Relaxed crystal structures

SrGa2S4 (Fddd), relaxed in r2SCANh:
{"group": "Fddd", "origin": 2, "cell": {"a": 12.237, "b": 20.578, "c": 21.022}, "sites": [["Sr", "8a", 0.125, 0.125, 0.125], ["Sr", "8b", 0.125, 0.125, 0.625], ["Sr", "16g", 0.125, 0.125, 0.3733], ["Ga", "32h", 0.0858, 0.3036, 0.2498], ["Ga", "32h", 0.1234, 0.2628, 0.7505], ["S", "32h", 0.0011, 0, 0.9184], ["S", "32h", 0.0012, 0.2503, 0.6687], ["S", "32h", 0.0066, 0.3452, 0.499], ["S", "32h", 0.0149, 0.077, 0.751]]}

SrAl2S4 (Fddd), relaxed in r2SCANh:
{"group": "Fddd", "origin": 2, "cell": {"a": 12.157, "b": 20.526, "c": 21.031}, "sites": [["Sr", "8a", 0.125, 0.125, 0.125], ["Sr", "8b", 0.125, 0.125, 0.625], ["Sr", "16g", 0.125, 0.125, 0.3736], ["Al", "32h", 0.0839, 0.303, 0.2499], ["Al", "32h", 0.1219, 0.2627, 0.7504], ["S", "32h", 0.0007, 0, 0.9191], ["S", "32h", 0.0009, 0.2503, 0.6694], ["S", "32h", 0.0098, 0.3459, 0.4992], ["S", "32h", 0.014, 0.0746, 0.7507]]}

CaGa2S4 (Fddd), relaxed in r2SCANh:
{"group": "Fddd", "origin": 2, "cell": {"a": 12.133, "b": 20.118, "c": 20.22}, "sites": [["Ca", "8a", 0.125, 0.125, 0.125], ["Ca", "8b", 0.125, 0.125, 0.625], ["Ca", "16g", 0.125, 0.125, 0.3728], ["Ga", "32h", 0.0862, 0.3043, 0.2499], ["Ga", "32h", 0.1243, 0.2618, 0.7506], ["S", "32h", 0.0012, 0.344, 0.4986], ["S", "32h", 0.0014, 0.2501, 0.6654], ["S", "32h", 0.0014, 0.0003, 0.9149], ["S", "32h", 0.0157, 0.0811, 0.7513]]}

CaGa2Se4 (Fddd), relaxed in r2SCANh:
{"group": "Fddd", "origin": 2, "cell": {"a": 12.715, "b": 21.09, "c": 21.206}, "sites": [["Ca", "8a", 0.125, 0.125, 0.125], ["Ca", "8b", 0.125, 0.125, 0.625], ["Ca", "16g", 0.125, 0.125, 0.3728], ["Ga", "32h", 0.0849, 0.3043, 0.2498], ["Ga", "32h", 0.1236, 0.2612, 0.7506], ["Se", "32h", 0.0015, 0.0933, 0.2485], ["Se", "32h", 0.016, 0.0828, 0.7515], ["Se", "32h", -0.0015, 0.2503, 0.1634], ["Se", "32h", 0.0015, 0.25, 0.6638]]}

SrIn2S4 (Fddd), relaxed in r2SCANh:
{"group": "Fddd", "origin": 2, "cell": {"a": 13.094, "b": 21.076, "c": 21.26}, "sites": [["Sr", "8a", 0.125, 0.125, 0.125], ["Sr", "8b", 0.125, 0.125, 0.625], ["Sr", "16f", 0.125, 0.3718, 0.125], ["In", "32h", 0.0909, 0, 0.9464], ["In", "32h", 0.1243, 0.2507, 0.4876], ["S", "32h", -0.0011, 0.0882, 0.9996], ["S", "32h", 0.0043, 0.0015, 0.1559], ["S", "32h", 0.0014, 0.0876, 0.5], ["S", "32h", 0.0183, -0.0014, 0.6643]]}

CaAl2S4 (Fddd), relaxed in r2SCANh:
{"group": "Fddd", "origin": 2, "cell": {"a": 12.069, "b": 20.056, "c": 20.232}, "sites": [["Ca", "8a", 0.125, 0.125, 0.125], ["Ca", "8b", 0.125, 0.125, 0.625], ["Ca", "16g", 0.125, 0.125, 0.3731], ["Al", "32h", 0.0841, 0.3038, 0.2499], ["Al", "32h", 0.1228, 0.2616, 0.7506], ["S", "32h", 0.001, 0.0002, 0.9157], ["S", "32h", 0.0012, 0.2503, 0.6662], ["S", "32h", 0.0042, 0.3445, 0.4988], ["S", "32h", 0.0145, 0.0788, 0.7509]]}

SrIn2Se4 (Fddd), relaxed in r2SCANh:
{"group": "Fddd", "origin": 2, "cell": {"a": 13.595, "b": 22.117, "c": 22.153}, "sites": [["Sr", "8a", 0.125, 0.125, 0.125], ["Sr", "8b", 0.125, 0.125, 0.625], ["Sr", "16f", 0.125, 0.3724, 0.125], ["In", "32h", 0.0884, 0.0002, 0.9459], ["In", "32h", 0.1249, 0.2506, 0.4883], ["Se", "32h", -0.0012, 0.0895, 0.9998], ["Se", "32h", 0.0075, 0.0013, 0.157], ["Se", "32h", 0.0014, 0.0888, 0.4999], ["Se", "32h", 0.0181, -0.0013, 0.6628]]}

SrIn2Se4 (Fddd), relaxed in HSEsol:
{"group": "Fddd", "origin": 2, "cell": {"a": 13.427, "b": 21.847, "c": 21.861}, "sites": [["Sr", "8a", 0.125, 0.125, 0.125], ["Sr", "8b", 0.125, 0.125, 0.625], ["Sr", "16f", 0.125, 0.3724, 0.125], ["In", "32h", 0.088, 0.0002, 0.9455], ["In", "32h", 0.1246, 0.2506, 0.4888], ["Se", "32h", -0.0014, 0.0903, 0.9999], ["Se", "32h", 0.0099, 0.0013, 0.1577], ["Se", "32h", 0.0015, 0.0896, 0.4999], ["Se", "32h", 0.0183, -0.0014, 0.6612]]}
